Relaxed crystal structures

Zr5Pb3Se (P63/mcm), relaxed in r2SCAN:
{"group": "P6_3/mcm", "cell": {"a": 8.713, "c": 6.119}, "sites": [["Zr", "4d", "1/3", "2/3", 0], ["Zr", "6g", 0.261, 0, 0.25], ["Pb", "6g", 0.605, 0, 0.25], ["Se", "2b", 0, 0, 0]]}

Zr6FeSe2 (P-62m), relaxed in r2SCAN:
{"group": "P-62m", "cell": {"a": 7.518, "c": 3.581}, "sites": [["Zr", "3g", 0.247, 0, 0.5], ["Zr", "3f", 0.5844, 0, 0], ["Fe", "1a", 0, 0, 0], ["Se", "2d", "1/3", "2/3", 0.5]]}

ScZr2Se3 (P-3m1), relaxed in r2SCAN:
{"group": "P-3m1", "cell": {"a": 3.867, "c": 9.472}, "sites": [["Sc", "1a", 0, 0, 0], ["Zr", "2d", "1/3", "2/3", 0.338], ["Se", "1b", 0, 0, 0.5], ["Se", "2d", "1/3", "2/3", 0.836]]}

Zr6RuBiSe (P-6), relaxed in r2SCAN:
{"group": "P-6", "cell": {"a": 7.843, "c": 3.582}, "sites": [["Zr", "3k", 0.252, 0.0053, 0.5], ["Zr", "3j", 0.6031, 0.0226, 0], ["Ru", "1a", 0, 0, 0], ["Bi", "1d", "1/3", "2/3", 0.5], ["Se", "1f", "2/3", "1/3", 0.5]]}

Zr6RuPbSe (P-6), relaxed in PBEsol:
{"group": "P-6", "cell": {"a": 7.86, "c": 3.442}, "sites": [["Zr", "3k", 0.2537, 0.0027, 0.5], ["Zr", "3j", 0.6098, 0.0301, 0], ["Ru", "1a", 0, 0, 0], ["Pb", "1d", "1/3", "2/3", 0.5], ["Se", "1f", "2/3", "1/3", 0.5]]}

Zr5Bi3Se (P63/mcm), relaxed in r2SCAN:
{"group": "P6_3/mcm", "cell": {"a": 8.686, "c": 6.259}, "sites": [["Zr", "4d", "1/3", "2/3", 0], ["Zr", "6g", 0.2567, 0, 0.25], ["Bi", "6g", 0.6047, 0, 0.25], ["Se", "2b", 0, 0, 0]]}

ZrNbSe (P4/nmm), relaxed in r2SCAN:
{"group": "P4/nmm", "origin": 2, "cell": {"a": 3.537, "c": 9.956}, "sites": [["Nb", "2c", 0.25, 0.25, 0.0715], ["Zr", "2c", 0.25, 0.25, 0.7457], ["Se", "2c", 0.25, 0.25, 0.359]]}

Zr2Nb3Se (P4/nmm), relaxed in r2SCAN:
{"group": "P4/nmm", "origin": 2, "cell": {"a": 3.495, "c": 19.985}, "sites": [["Nb", "2c", 0.25, 0.25, 0.0379], ["Nb", "2c", 0.25, 0.25, 0.8825], ["Nb", "2c", 0.25, 0.25, 0.1907], ["Zr", "2c", 0.25, 0.25, 0.7231], ["Zr", "2c", 0.25, 0.25, 0.3744], ["Se", "2c", 0.25, 0.25, 0.5733]]}

Zr3Nb5Se (Cmcm), relaxed in r2SCAN:
{"group": "Cmcm", "cell": {"a": 3.492, "b": 10.81, "c": 18.503}, "sites": [["Nb", "4a", 0, 0, 0], ["Nb", "8f", 0, 0.2904, 0.0513], ["Nb", "8f", 0, 0.6073, 0.1088], ["Zr", "8f", 0, 0.8996, 0.1589], ["Zr", "4c", 0, 0.2072, 0.25], ["Se", "4c", 0, 0.5123, 0.25]]}

PbZr3Se4 (P-6m2), relaxed in PBEsol:
{"group": "P-6m2", "cell": {"a": 3.55, "c": 16.555}, "sites": [["Zr", "1c", "1/3", "2/3", 0], ["Zr", "2h", "1/3", "2/3", 0.2193], ["Se", "2g", 0, 0, 0.1078], ["Se", "2g", 0, 0, 0.3204], ["Pb", "1b", 0, 0, 0.5]]}

TlZr3Se4 (P-6m2), relaxed in PBEsol:
{"group": "P-6m2", "cell": {"a": 3.564, "c": 16.62}, "sites": [["Zr", "1c", "1/3", "2/3", 0], ["Zr", "2h", "1/3", "2/3", 0.2178], ["Se", "2g", 0, 0, 0.1069], ["Se", "2g", 0, 0, 0.3176], ["Tl", "1b", 0, 0, 0.5]]}

NaZr2Se3 (P-6m2), relaxed in PBEsol:
{"group": "P-6m2", "cell": {"a": 3.624, "c": 11.061}, "sites": [["Zr", "2h", "1/3", "2/3", 0.1609], ["Se", "1a", 0, 0, 0], ["Se", "2g", 0, 0, 0.3138], ["Na", "1f", "2/3", "1/3", 0.5]]}

Zr3TeSe (I4mm), relaxed in r2SCAN:
{"group": "I4mm", "cell": {"a": 3.698, "c": 17.635}, "sites": [["Zr", "2a", 0, 0, 0], ["Zr", "2a", 0, 0, 0.6076], ["Zr", "2a", 0, 0, 0.4011], ["Se", "2a", 0, 0, 0.1588], ["Te", "2a", 0, 0, 0.8263]]}

Zr3Ti2Sb3Se (P63/mcm), relaxed in r2SCAN:
{"group": "P6_3/mcm", "cell": {"a": 8.463, "c": 5.907}, "sites": [["Ti", "4d", "1/3", "2/3", 0], ["Zr", "6g", 0.2649, 0, 0.25], ["Sb", "6g", 0.6022, 0, 0.25], ["Se", "2b", 0, 0, 0]]}

Hf2Zr3Sb3Se (P63/mcm), relaxed in r2SCAN:
{"group": "P6_3/mcm", "cell": {"a": 8.56, "c": 6.026}, "sites": [["Hf", "4d", "1/3", "2/3", 0], ["Zr", "6g", 0.2653, 0, 0.25], ["Sb", "6g", 0.6058, 0, 0.25], ["Se", "2b", 0, 0, 0]]}
